Relaxed structures from a DFT study of these cases:
- RuO4 adsorbed on a full inhibitor layer of pyridine (bound by pyridine → C5H4N* + ½ H2; 4.7 per nm²) on bare Cu(111)
- the reaction [C5H3N]H* + RuO4 → [C5H3N]ORuO2(OH)* at a full inhibitor layer of pyridine (bound by pyridine → C5H4N* + ½ H2; 4.7 per nm²) on bare Cu(111)
- RuO4 adsorbed on a full inhibitor layer of pyridine (bound by pyridine → C5H4N* + ½ H2; 4.7 per nm²), less one molecule per cell, on bare Cu(111)
- the reaction RuO4 → RuO3* + O* at a full inhibitor layer of pyridine (bound by pyridine → C5H4N* + ½ H2; 4.7 per nm²), less one molecule per cell, on bare Cu(111)

They can include metastable forms and reference structures, such as a clean host or a free molecule. Learned potentials proposed many of the starting structures, and made any amorphous part.

A slab (C35Cu108H28N7O4Ru), relaxed in r2SCAN+rVV10 with the first 54 atoms held:
183
Lattice="13.0813 0 0 -6.5407 11.3288 0 0 0 27.5" pbc="T T F"
Cu 2.907 0 6
Cu 7.267 0 6
Cu 11.628 0 6
Cu 0.727 1.259 6
Cu 5.087 1.259 6
Cu 9.448 1.259 6
Cu -1.454 2.518 6
Cu 2.907 2.518 6
Cu 7.267 2.518 6
Cu 0.727 3.776 6
Cu 5.087 3.776 6
Cu 9.448 3.776 6
Cu -1.454 5.035 6
Cu 2.907 5.035 6
Cu 7.267 5.035 6
Cu -3.634 6.294 6
Cu 0.727 6.294 6
Cu 5.087 6.294 6
Cu -1.454 7.553 6
Cu 2.907 7.553 6
Cu 7.267 7.553 6
Cu -3.634 8.811 6
Cu 0.727 8.811 6
Cu 5.087 8.811 6
Cu -5.814 10.07 6
Cu -1.453 10.07 6
Cu 2.907 10.07 6
Cu 1.454 0 8.055
Cu 5.814 0 8.055
Cu 10.174 0 8.055
Cu -0.727 1.259 8.055
Cu 3.634 1.259 8.055
Cu 7.994 1.259 8.055
Cu 1.454 2.518 8.055
Cu 5.814 2.518 8.055
Cu 10.174 2.518 8.055
Cu -0.727 3.776 8.055
Cu 3.634 3.776 8.055
Cu 7.994 3.776 8.055
Cu -2.907 5.035 8.055
Cu 1.454 5.035 8.055
Cu 5.814 5.035 8.055
Cu -0.727 6.294 8.055
Cu 3.634 6.294 8.055
Cu 7.994 6.294 8.055
Cu -2.907 7.553 8.055
Cu 1.454 7.553 8.055
Cu 5.814 7.553 8.055
Cu -5.087 8.811 8.055
Cu -0.727 8.811 8.055
Cu 3.634 8.811 8.055
Cu -2.907 10.07 8.055
Cu 1.454 10.07 8.055
Cu 5.814 10.07 8.055
Cu 2.172 1.248 10.043
Cu 8.704 7.523 10.048
Cu 0.003 0.016 10.095
Cu 8.706 0.007 10.118
Cu 6.548 1.245 10.051
Cu 10.906 1.247 10.141
Cu 4.365 2.492 10.141
Cu 8.745 2.51 10.109
Cu 2.176 3.761 10.137
Cu 6.521 3.778 10.131
Cu 10.895 3.771 10.082
Cu 0.001 5.008 10.123
Cu 4.354 4.999 10.09
Cu -2.211 6.297 10.11
Cu 2.147 6.276 10.082
Cu 4.375 7.55 10.089
Cu -0.008 7.554 10.094
Cu -2.171 8.785 10.125
Cu 2.167 8.806 10.063
Cu 6.537 8.788 10.138
Cu -4.398 10.051 10.075
Cu -0.014 10.054 10.142
Cu 4.389 10.059 10.098
Cu -2.164 11.31 10.087
Cu -0.015 2.518 10.172
Cu 8.718 5.005 10.159
Cu 6.519 6.265 10.151
Cu 7.292 2.491 12.045
Cu 2.887 7.561 12.035
Cu -3.641 11.274 12.026
Cu 5.155 1.214 12.148
Cu 2.934 2.402 12.119
Cu -1.485 5.064 12.086
Cu 2.87 5.098 12.122
Cu -3.69 8.81 12.052
Cu 0.821 8.861 12.141
Cu 2.945 10.049 12.053
Cu 7.235 0.01 12.192
Cu 11.691 0.033 12.161
Cu 9.407 1.151 12.161
Cu 0.79 1.273 12.173
Cu -1.465 2.593 12.212
Cu 5.071 3.665 12.232
Cu 9.52 3.782 12.25
Cu 7.242 4.91 12.212
Cu 0.671 6.312 12.155
Cu 5.02 6.256 12.156
Cu -3.657 6.351 12.181
Cu -1.466 7.501 12.214
Cu 7.29 7.536 12.159
Cu 5.076 8.713 12.196
Cu -1.555 9.963 12.195
Cu -5.814 10.107 12.162
Cu 0.702 3.871 12.266
C 6.042 0.376 13.84
C 1.846 2.052 13.795
C 4.051 5.54 13.788
C 8.158 6.763 13.824
C 10.388 2.852 13.936
C -0.514 7.443 13.939
C 5.72 10.639 13.894
N 9.685 1.677 14.016
N 0.558 8.284 14.004
N 5.528 9.292 14.045
N 1.232 3.24 14.099
N 4.534 4.289 14.069
N 7.636 5.519 14.064
N -1.302 10.618 14.06
H 2.789 0.307 14.613
H 3.126 7.282 14.623
H -4.141 8.533 14.743
C 2.308 1.25 14.85
H 7.099 1.972 14.799
C 3.527 6.301 14.847
H -0.442 1.14 14.944
C 8.544 7.54 14.929
C 12.506 0.071 15.043
C 6.467 1.106 14.961
H 8.918 0.138 15.138
C 10.948 3.368 15.114
H -1.525 4.262 15.067
H -1.914 6.326 15.132
C -1.033 6.957 15.149
H 1.987 9.284 15.097
C 9.485 1.06 15.182
C 1.128 8.621 15.166
C 5.628 8.704 15.24
C 4.518 3.816 15.317
C 7.508 5.046 15.303
H 5.526 7.627 15.255
C -1.691 10.27 15.284
H 4.871 2.802 15.447
C 1.074 3.628 15.365
H 7.109 4.044 15.396
H -2.325 9.394 15.354
H 0.621 4.599 15.533
C 3.543 5.829 16.149
C 6.097 0.73 16.245
C 2.119 1.636 16.168
C 8.395 7.063 16.222
C 10.817 2.677 16.339
C 6.006 10.807 16.297
C 9.99 1.54 16.368
C 1.487 2.84 16.435
C 4.062 4.564 16.391
C 7.858 5.794 16.417
C -0.472 7.328 16.363
C 0.644 8.159 16.375
C 5.851 9.43 16.399
C -1.278 10.962 16.415
H 2.463 1.002 16.979
H 10.084 4.776 16.968
H 3.133 6.423 16.959
H 6.45 1.293 17.104
H -4.383 7.661 17.073
H 12.702 0.09 17.18
H 9.858 0.999 17.297
H -0.906 6.972 17.287
H 1.114 8.457 17.304
O -1.537 2.906 17.427
H 1.322 3.205 17.439
H 4.075 4.141 17.388
H 7.737 5.384 17.411
H 5.907 8.918 17.352
H -1.593 10.632 17.397
O -2.606 5.352 17.643
O 0.295 5.076 18.233
Ru -1.256 4.424 18.609
O -1.708 4.129 20.21

A slab (C35Cu108H28N7O4Ru, net moment 0.9 μB), relaxed in r2SCAN+rVV10 with the first 54 atoms held:
183
Lattice="13.0813 0 0 -6.5407 11.3288 0 0 0 27.5" pbc="T T F"
Cu 2.907 0 6
Cu 7.267 0 6
Cu 11.628 0 6
Cu 0.727 1.259 6
Cu 5.087 1.259 6
Cu 9.448 1.259 6
Cu -1.454 2.518 6
Cu 2.907 2.518 6
Cu 7.267 2.518 6
Cu 0.727 3.776 6
Cu 5.087 3.776 6
Cu 9.448 3.776 6
Cu -1.454 5.035 6
Cu 2.907 5.035 6
Cu 7.267 5.035 6
Cu -3.634 6.294 6
Cu 0.727 6.294 6
Cu 5.087 6.294 6
Cu -1.454 7.553 6
Cu 2.907 7.553 6
Cu 7.267 7.553 6
Cu -3.634 8.811 6
Cu 0.727 8.811 6
Cu 5.087 8.811 6
Cu -5.814 10.07 6
Cu -1.453 10.07 6
Cu 2.907 10.07 6
Cu 1.454 0 8.055
Cu 5.814 0 8.055
Cu 10.174 0 8.055
Cu -0.727 1.259 8.055
Cu 3.634 1.259 8.055
Cu 7.994 1.259 8.055
Cu 1.454 2.518 8.055
Cu 5.814 2.518 8.055
Cu 10.174 2.518 8.055
Cu -0.727 3.776 8.055
Cu 3.634 3.776 8.055
Cu 7.994 3.776 8.055
Cu -2.907 5.035 8.055
Cu 1.454 5.035 8.055
Cu 5.814 5.035 8.055
Cu -0.727 6.294 8.055
Cu 3.634 6.294 8.055
Cu 7.994 6.294 8.055
Cu -2.907 7.553 8.055
Cu 1.454 7.553 8.055
Cu 5.814 7.553 8.055
Cu -5.087 8.811 8.055
Cu -0.727 8.811 8.055
Cu 3.634 8.811 8.055
Cu -2.907 10.07 8.055
Cu 1.454 10.07 8.055
Cu 5.814 10.07 8.055
Cu 2.172 1.248 10.042
Cu 8.704 7.522 10.049
Cu 0.003 0.015 10.094
Cu 8.707 0.007 10.117
Cu 6.548 1.245 10.051
Cu 10.907 1.247 10.141
Cu 4.366 2.493 10.14
Cu 8.745 2.511 10.109
Cu 2.175 3.761 10.136
Cu 6.522 3.778 10.132
Cu 10.895 3.771 10.083
Cu 0.002 5.008 10.126
Cu 4.353 4.999 10.091
Cu -2.211 6.297 10.111
Cu 2.146 6.276 10.084
Cu 4.375 7.549 10.089
Cu -0.007 7.554 10.093
Cu -2.171 8.785 10.125
Cu 2.168 8.806 10.061
Cu 6.537 8.788 10.138
Cu -4.399 10.05 10.077
Cu -0.014 10.055 10.14
Cu 4.389 10.059 10.097
Cu -2.164 11.31 10.087
Cu -0.015 2.518 10.171
Cu 8.718 5.005 10.159
Cu 6.519 6.265 10.152
Cu 7.294 2.492 12.046
Cu 2.886 7.56 12.034
Cu -3.641 11.274 12.025
Cu 5.158 1.214 12.148
Cu 2.936 2.402 12.117
Cu -1.486 5.063 12.089
Cu 2.869 5.096 12.122
Cu -3.69 8.809 12.052
Cu 0.821 8.863 12.134
Cu 2.945 10.049 12.052
Cu 7.238 0.011 12.191
Cu 11.691 0.031 12.16
Cu 9.409 1.151 12.161
Cu 0.79 1.272 12.168
Cu -1.464 2.593 12.214
Cu 5.074 3.665 12.232
Cu 7.244 4.911 12.213
Cu 0.667 6.312 12.163
Cu 5.019 6.254 12.159
Cu -3.657 6.351 12.181
Cu -1.465 7.503 12.214
Cu 7.29 7.537 12.159
Cu 5.073 8.711 12.195
Cu -1.555 9.964 12.195
Cu -5.816 10.109 12.167
Cu 9.52 3.781 12.252
Cu 0.703 3.868 12.269
C 6.048 0.376 13.839
C 1.85 2.042 13.789
C 4.048 5.533 13.789
C 8.154 6.767 13.826
C 10.393 2.85 13.938
C -0.495 7.444 13.934
C 5.73 10.629 13.89
N 9.695 1.672 14.012
N 0.574 8.289 13.995
N 5.527 9.284 14.044
N 1.23 3.225 14.098
N 4.536 4.284 14.07
N 7.638 5.521 14.064
N -1.299 10.62 14.058
H 2.799 0.296 14.596
H 3.1 7.266 14.62
H -4.151 8.539 14.746
C 2.312 1.234 14.838
H 7.112 1.966 14.799
C 3.507 6.287 14.844
H -0.437 1.133 14.939
C 8.54 7.543 14.931
C 12.509 0.064 15.038
C 6.476 1.104 14.959
H 8.931 0.129 15.134
C 10.94 3.374 15.116
H -1.547 4.277 15.072
H -1.898 6.336 15.135
C -1.02 6.97 15.145
H 2 9.298 15.083
C 9.495 1.054 15.179
C 1.14 8.637 15.156
C 5.612 8.699 15.241
C 4.512 3.807 15.316
C 7.515 5.044 15.303
H 5.5 7.623 15.259
C -1.69 10.273 15.282
H 4.872 2.796 15.446
C 1.061 3.601 15.366
H 7.12 4.04 15.394
H -2.327 9.399 15.352
H 0.603 4.567 15.545
C 3.506 5.808 16.145
C 6.104 0.728 16.244
C 2.113 1.607 16.159
C 8.399 7.062 16.223
C 10.81 2.685 16.348
C 5.995 10.803 16.294
C 9.991 1.538 16.365
C 1.471 2.805 16.432
C 4.035 4.546 16.388
C 7.868 5.79 16.417
C -0.466 7.356 16.358
C 0.651 8.187 16.366
C 5.832 9.428 16.4
C -1.275 10.963 16.413
H 2.456 0.968 16.966
H 10.086 4.796 17
H 3.075 6.39 16.952
H 6.46 1.289 17.103
H -4.376 7.656 17.075
H 12.685 0.088 17.176
H 9.853 0.998 17.293
H -0.907 7.01 17.281
H 1.118 8.492 17.295
O -1.577 2.929 17.44
H 1.295 3.163 17.437
H 4.037 4.119 17.382
H 7.756 5.377 17.41
H 5.876 8.919 17.355
H -1.59 10.634 17.395
O -2.562 5.405 17.617
O 0.347 5.114 18.086
Ru -1.192 4.481 18.586
O -1.497 4.238 20.228

A slab (C30Cu108H24N6O4Ru), relaxed in r2SCAN+rVV10 with the first 54 atoms held:
173
Lattice="13.0813 0 0 -6.5407 11.3288 0 0 0 25" pbc="T T F"
Cu 2.907 0 6
Cu 7.267 0 6
Cu 11.628 0 6
Cu 0.727 1.259 6
Cu 5.087 1.259 6
Cu 9.448 1.259 6
Cu -1.454 2.518 6
Cu 2.907 2.518 6
Cu 7.267 2.518 6
Cu 0.727 3.776 6
Cu 5.087 3.776 6
Cu 9.448 3.776 6
Cu -1.454 5.035 6
Cu 2.907 5.035 6
Cu 7.267 5.035 6
Cu -3.634 6.294 6
Cu 0.727 6.294 6
Cu 5.087 6.294 6
Cu -1.454 7.553 6
Cu 2.907 7.553 6
Cu 7.267 7.553 6
Cu -3.634 8.811 6
Cu 0.727 8.811 6
Cu 5.087 8.811 6
Cu -5.814 10.07 6
Cu -1.453 10.07 6
Cu 2.907 10.07 6
Cu 1.454 0 8.056
Cu 5.814 0 8.056
Cu 10.174 0 8.056
Cu -0.727 1.259 8.056
Cu 3.634 1.259 8.056
Cu 7.994 1.259 8.056
Cu 1.454 2.518 8.056
Cu 5.814 2.518 8.056
Cu 10.174 2.518 8.056
Cu -0.727 3.776 8.056
Cu 3.634 3.776 8.056
Cu 7.994 3.776 8.056
Cu -2.907 5.035 8.056
Cu 1.454 5.035 8.056
Cu 5.814 5.035 8.056
Cu -0.727 6.294 8.056
Cu 3.634 6.294 8.056
Cu 7.994 6.294 8.056
Cu -2.907 7.553 8.056
Cu 1.454 7.553 8.056
Cu 5.814 7.553 8.056
Cu -5.087 8.811 8.056
Cu -0.727 8.811 8.056
Cu 3.634 8.811 8.056
Cu -2.907 10.07 8.056
Cu 1.454 10.07 8.056
Cu 5.814 10.07 8.056
Cu 2.174 1.252 10.041
Cu -0.003 0.011 10.09
Cu 8.706 0.006 10.128
Cu 6.548 1.238 10.055
Cu 10.901 1.244 10.135
Cu 4.375 2.497 10.148
Cu 8.746 2.502 10.099
Cu -2.177 3.782 10.086
Cu 2.178 3.759 10.13
Cu 6.529 3.779 10.137
Cu 0 4.995 10.105
Cu 4.369 5 10.085
Cu -2.208 6.278 10.111
Cu 2.166 6.271 10.055
Cu -0.021 7.546 10.103
Cu 4.373 7.549 10.095
Cu 8.709 7.525 10.065
Cu -2.189 8.816 10.091
Cu 2.146 8.799 10.085
Cu 6.531 8.792 10.138
Cu -4.404 10.06 10.083
Cu 4.374 10.056 10.104
Cu -2.165 11.323 10.095
Cu -0.013 2.508 10.163
Cu 8.715 5.018 10.154
Cu 6.519 6.269 10.153
Cu -0.013 10.038 10.167
Cu 7.309 2.483 12.044
Cu 2.886 7.562 12.043
Cu -3.649 11.297 12.039
Cu 2.958 2.404 12.129
Cu -1.464 5.072 12.139
Cu 2.912 5.062 12.093
Cu 0.774 6.286 12.062
Cu -1.538 7.581 12.082
Cu -3.726 8.852 12.06
Cu 2.902 10.03 12.066
Cu 11.685 0.027 12.156
Cu 9.427 1.132 12.197
Cu 5.175 1.227 12.17
Cu 0.795 1.258 12.168
Cu -1.464 2.585 12.183
Cu 5.105 3.675 12.248
Cu 0.739 3.797 12.231
Cu 9.506 3.774 12.176
Cu 7.262 4.922 12.22
Cu -3.661 6.35 12.209
Cu 5.019 6.263 12.175
Cu 7.274 7.549 12.157
Cu 5.052 8.721 12.194
Cu -1.56 10.008 12.196
Cu -5.837 10.121 12.18
Cu 0.706 11.323 12.191
Cu 0.754 8.791 12.258
O -0.235 5.719 13.621
C 6.06 0.372 13.848
C 1.935 2.015 13.819
C 3.96 5.508 13.789
C 10.317 2.962 13.858
C 7.993 6.851 13.866
O -2.073 7.56 13.92
C 5.728 10.626 13.891
N 9.803 1.704 14.051
N 1.195 3.139 14.081
N 4.58 4.322 14.087
N 7.642 5.547 14.078
O 0.719 8.385 14.149
N 5.454 9.296 14.051
N -1.283 10.617 14.07
H 2.814 7.148 14.603
H 3.001 0.373 14.704
H 7.207 1.91 14.796
C 3.346 6.227 14.832
Ru -0.479 7.183 14.773
H -4.417 8.658 14.81
H -0.365 1.118 14.939
C 2.415 1.262 14.903
H -2.01 4.703 14.867
C 12.53 0.056 15.04
C 6.574 1.047 14.964
C 10.676 3.703 14.994
C 8.388 7.621 14.971
H 9.288 0.158 15.305
C 9.675 1.172 15.264
C 0.917 3.51 15.334
C 4.624 3.87 15.342
C 7.685 5.005 15.296
H 5.294 7.648 15.271
C 5.477 8.714 15.25
C -1.581 10.202 15.302
H 7.419 3.957 15.366
H 0.342 4.42 15.447
H -2.237 9.34 15.363
H 5.096 2.906 15.487
C 3.411 5.768 16.139
C 2.131 1.641 16.206
C 8.417 7.069 16.242
C 6.298 0.607 16.252
C 10.515 3.169 16.267
C 5.975 10.796 16.296
C 10.01 1.882 16.41
C 1.36 2.776 16.427
C 4.075 4.575 16.402
C 8.06 5.737 16.411
O -0.556 6.747 16.418
C 5.726 9.435 16.408
C -1.068 10.832 16.429
H 2.931 6.326 16.936
H 2.505 1.053 17.038
H 6.723 1.122 17.108
H 10.788 3.761 17.135
H -4.358 7.668 17.093
H 12.701 0.072 17.179
H 9.888 1.422 17.383
H 1.116 3.114 17.427
H 4.137 4.17 17.404
H 8.085 5.261 17.384
H 5.727 8.929 17.366
H -1.303 10.448 17.414

A slab (C30Cu108H24N6O4Ru), relaxed in r2SCAN+rVV10 with the first 54 atoms held:
173
Lattice="13.0813 0 0 -6.5407 11.3288 0 0 0 25" pbc="T T F"
Cu 2.907 0 6
Cu 7.267 0 6
Cu 11.628 0 6
Cu 0.727 1.259 6
Cu 5.087 1.259 6
Cu 9.448 1.259 6
Cu -1.454 2.518 6
Cu 2.907 2.518 6
Cu 7.267 2.518 6
Cu 0.727 3.776 6
Cu 5.087 3.776 6
Cu 9.448 3.776 6
Cu -1.454 5.035 6
Cu 2.907 5.035 6
Cu 7.267 5.035 6
Cu -3.634 6.294 6
Cu 0.727 6.294 6
Cu 5.087 6.294 6
Cu -1.454 7.553 6
Cu 2.907 7.553 6
Cu 7.267 7.553 6
Cu -3.634 8.811 6
Cu 0.727 8.811 6
Cu 5.087 8.811 6
Cu -5.814 10.07 6
Cu -1.453 10.07 6
Cu 2.907 10.07 6
Cu 1.454 0 8.056
Cu 5.814 0 8.056
Cu 10.174 0 8.056
Cu -0.727 1.259 8.056
Cu 3.634 1.259 8.056
Cu 7.994 1.259 8.056
Cu 1.454 2.518 8.056
Cu 5.814 2.518 8.056
Cu 10.174 2.518 8.056
Cu -0.727 3.776 8.056
Cu 3.634 3.776 8.056
Cu 7.994 3.776 8.056
Cu -2.907 5.035 8.056
Cu 1.454 5.035 8.056
Cu 5.814 5.035 8.056
Cu -0.727 6.294 8.056
Cu 3.634 6.294 8.056
Cu 7.994 6.294 8.056
Cu -2.907 7.553 8.056
Cu 1.454 7.553 8.056
Cu 5.814 7.553 8.056
Cu -5.087 8.811 8.056
Cu -0.727 8.811 8.056
Cu 3.634 8.811 8.056
Cu -2.907 10.07 8.056
Cu 1.454 10.07 8.056
Cu 5.814 10.07 8.056
Cu 2.177 1.247 10.046
Cu 0.008 0.006 10.088
Cu 4.369 0.007 10.084
Cu 8.695 0.004 10.126
Cu 6.546 1.242 10.062
Cu 10.897 1.239 10.125
Cu 4.378 2.508 10.149
Cu 8.741 2.501 10.099
Cu 2.182 3.762 10.117
Cu 6.536 3.788 10.142
Cu 10.902 3.77 10.079
Cu 0.006 5.001 10.097
Cu 4.375 5.007 10.09
Cu -2.21 6.271 10.071
Cu 2.165 6.268 10.061
Cu 0 7.543 10.075
Cu 8.701 7.529 10.111
Cu 4.37 7.551 10.105
Cu -2.208 8.824 10.068
Cu 2.147 8.799 10.087
Cu 6.521 8.799 10.149
Cu -4.402 10.035 10.13
Cu 4.369 10.059 10.105
Cu -0.013 2.503 10.154
Cu 8.721 5.023 10.169
Cu 6.521 6.275 10.16
Cu -0.017 10.039 10.159
Cu -1.457 7.581 11.971
Cu -3.653 11.297 12.049
Cu 11.698 0.036 12.132
Cu 2.962 2.419 12.123
Cu 7.311 2.49 12.054
Cu -1.468 5.03 12.088
Cu 2.907 5.06 12.087
Cu 0.764 6.281 12.104
Cu 2.86 7.557 12.054
Cu -1.568 10.026 12.13
Cu 2.865 10.026 12.066
Cu 9.416 1.117 12.187
Cu 0.809 1.274 12.173
Cu 5.172 1.252 12.171
Cu -1.463 2.561 12.178
Cu 9.509 3.743 12.189
Cu 0.729 3.802 12.185
Cu 7.306 4.951 12.231
Cu -3.606 6.305 12.211
Cu 5.004 6.279 12.191
Cu 7.229 7.567 12.179
Cu 4.997 8.745 12.211
Cu -3.711 8.827 12.186
Cu -5.843 10.13 12.223
Cu 0.681 11.321 12.215
Cu 5.129 3.704 12.25
Cu 0.733 8.786 12.278
O -0.481 5.864 13.568
O -2.562 7.536 13.602
C 1.95 2.145 13.824
C 3.87 5.452 13.8
C 5.982 0.329 13.855
C 10.348 2.891 13.857
C 5.784 10.64 13.876
N 9.791 1.651 14.05
C 7.629 6.958 13.976
N -1.442 10.628 14.008
N 1.174 3.252 14.05
N 4.64 4.357 14.096
N 7.599 5.602 14.092
O 0.316 8.384 14.102
N 5.29 9.381 14.073
H 2.585 6.976 14.628
Ru -1.012 7.287 14.697
H 3.067 0.573 14.764
H -0.129 1.103 14.88
C 2.453 1.447 14.932
H 7.177 1.76 14.911
H -1.91 4.598 14.865
C 3.243 6.14 14.855
C 12.618 0.084 15.009
C 6.486 0.932 15.016
C 10.738 3.615 14.992
H 7.987 8.796 15.027
C 7.937 7.715 15.116
H 7.833 3.91 15.245
H -2.586 9.411 15.213
C -1.834 10.195 15.209
H 9.221 0.124 15.302
C 9.642 1.124 15.262
C 0.893 3.663 15.289
C 7.852 4.994 15.257
H 4.754 7.864 15.349
C 5.121 8.88 15.295
C 4.83 3.976 15.36
H 0.298 4.566 15.363
H 5.428 3.086 15.506
C 2.16 1.863 16.222
C 3.447 5.746 16.17
C 6.127 0.461 16.274
C 10.557 3.087 16.265
O -1.212 6.936 16.348
C 8.194 7.095 16.327
C 5.9 10.901 16.286
C 10.001 1.823 16.409
C 1.358 2.983 16.407
C 4.27 4.657 16.43
C 8.149 5.706 16.404
C 5.415 9.609 16.438
C -1.321 10.742 16.378
H 2.958 6.278 16.979
H 2.556 1.318 17.073
H 10.851 3.669 17.133
H 12.669 0.186 17.151
H 6.547 0.914 17.166
H 8.445 7.682 17.204
H 8.363 5.181 17.327
H -1.624 10.342 17.337
H 9.862 1.367 17.382
H 1.11 3.35 17.395
H 4.451 4.311 17.44
H 5.27 9.161 17.414

A slab (C30Cu108H24N6O4Ru, net moment 0.9 μB), relaxed in r2SCAN+rVV10 with the first 54 atoms held:
173
Lattice="13.0813 0 0 -6.5407 11.3288 0 0 0 25" pbc="T T F"
Cu 2.907 0 6
Cu 7.267 0 6
Cu 11.628 0 6
Cu 0.727 1.259 6
Cu 5.087 1.259 6
Cu 9.448 1.259 6
Cu -1.454 2.518 6
Cu 2.907 2.518 6
Cu 7.267 2.518 6
Cu 0.727 3.776 6
Cu 5.087 3.776 6
Cu 9.448 3.776 6
Cu -1.454 5.035 6
Cu 2.907 5.035 6
Cu 7.267 5.035 6
Cu -3.634 6.294 6
Cu 0.727 6.294 6
Cu 5.087 6.294 6
Cu -1.454 7.553 6
Cu 2.907 7.553 6
Cu 7.267 7.553 6
Cu -3.634 8.811 6
Cu 0.727 8.811 6
Cu 5.087 8.811 6
Cu -5.814 10.07 6
Cu -1.453 10.07 6
Cu 2.907 10.07 6
Cu 1.454 0 8.056
Cu 5.814 0 8.056
Cu 10.174 0 8.056
Cu -0.727 1.259 8.056
Cu 3.634 1.259 8.056
Cu 7.994 1.259 8.056
Cu 1.454 2.518 8.056
Cu 5.814 2.518 8.056
Cu 10.174 2.518 8.056
Cu -0.727 3.776 8.056
Cu 3.634 3.776 8.056
Cu 7.994 3.776 8.056
Cu -2.907 5.035 8.056
Cu 1.454 5.035 8.056
Cu 5.814 5.035 8.056
Cu -0.727 6.294 8.056
Cu 3.634 6.294 8.056
Cu 7.994 6.294 8.056
Cu -2.907 7.553 8.056
Cu 1.454 7.553 8.056
Cu 5.814 7.553 8.056
Cu -5.087 8.811 8.056
Cu -0.727 8.811 8.056
Cu 3.634 8.811 8.056
Cu -2.907 10.07 8.056
Cu 1.454 10.07 8.056
Cu 5.814 10.07 8.056
Cu 2.173 1.252 10.042
Cu -0.003 0.011 10.09
Cu 8.706 0.007 10.128
Cu 6.548 1.238 10.054
Cu 10.901 1.244 10.134
Cu 4.374 2.497 10.148
Cu 8.746 2.502 10.099
Cu -2.177 3.782 10.086
Cu 2.178 3.759 10.131
Cu 6.529 3.779 10.136
Cu 0.001 4.996 10.106
Cu 4.37 4.999 10.084
Cu -2.208 6.278 10.111
Cu 2.164 6.272 10.058
Cu -0.022 7.548 10.106
Cu 4.373 7.549 10.094
Cu 8.709 7.525 10.066
Cu -2.189 8.816 10.089
Cu 2.146 8.799 10.087
Cu 6.531 8.792 10.138
Cu -4.404 10.059 10.083
Cu 4.373 10.055 10.104
Cu -2.165 11.322 10.094
Cu -0.013 2.508 10.163
Cu 8.715 5.018 10.155
Cu 6.519 6.269 10.153
Cu -0.013 10.039 10.165
Cu 7.309 2.483 12.043
Cu 2.887 7.562 12.042
Cu -3.649 11.296 12.039
Cu 2.958 2.402 12.13
Cu -1.465 5.069 12.138
Cu 2.913 5.061 12.092
Cu 0.775 6.287 12.066
Cu -1.54 7.581 12.083
Cu -3.726 8.851 12.061
Cu 2.901 10.03 12.066
Cu 11.684 0.026 12.155
Cu 9.427 1.133 12.197
Cu 5.175 1.225 12.17
Cu 0.795 1.256 12.169
Cu -1.464 2.584 12.182
Cu 5.105 3.674 12.248
Cu 0.739 3.796 12.234
Cu 9.506 3.773 12.177
Cu 7.261 4.921 12.22
Cu -3.661 6.349 12.212
Cu 5.019 6.262 12.174
Cu 7.274 7.548 12.158
Cu 5.052 8.721 12.194
Cu -1.56 10.008 12.192
Cu -5.836 10.118 12.177
Cu 0.707 11.323 12.19
Cu 0.754 8.792 12.261
O -0.234 5.7 13.614
C 6.06 0.366 13.846
C 1.936 2.01 13.82
C 3.965 5.507 13.787
C 10.319 2.961 13.858
C 7.991 6.849 13.867
O -2.083 7.542 13.921
C 5.724 10.628 13.892
N 9.803 1.704 14.052
N 1.196 3.134 14.082
N 4.58 4.318 14.088
N 7.639 5.545 14.078
N 5.452 9.298 14.051
N -1.279 10.608 14.067
O 0.746 8.369 14.162
H 2.817 7.147 14.599
H 3.002 0.367 14.705
H 7.203 1.906 14.798
C 3.348 6.227 14.828
Ru -0.476 7.178 14.763
H -4.421 8.654 14.814
H -0.369 1.119 14.941
C 2.416 1.257 14.903
H -2.005 4.702 14.866
C 12.527 0.057 15.041
C 6.571 1.041 14.964
C 10.679 3.703 14.993
C 8.385 7.617 14.973
H 9.288 0.159 15.308
C 9.675 1.173 15.266
C 0.917 3.504 15.335
C 4.62 3.866 15.342
C 7.683 5.001 15.294
H 5.296 7.647 15.27
C 5.476 8.715 15.25
C -1.577 10.191 15.298
H 7.417 3.952 15.363
H 0.343 4.415 15.448
H -2.228 9.325 15.357
H 5.09 2.902 15.489
C 3.408 5.767 16.135
C 2.131 1.635 16.207
C 8.415 7.063 16.243
C 6.294 0.6 16.251
C 10.518 3.17 16.267
C 5.972 10.796 16.297
C 10.012 1.884 16.411
C 1.359 2.769 16.428
C 4.07 4.573 16.401
C 8.058 5.731 16.411
O -0.553 6.737 16.41
C 5.723 9.435 16.408
C -1.068 10.822 16.426
H 2.926 6.326 16.931
H 2.505 1.046 17.039
H 6.718 1.114 17.108
H 10.792 3.762 17.134
H -4.36 7.661 17.095
H 12.7 0.07 17.18
H 9.892 1.424 17.384
H 1.114 3.106 17.428
H 4.129 4.168 17.403
H 8.082 5.254 17.383
H 5.726 8.928 17.366
H -1.304 10.436 17.41
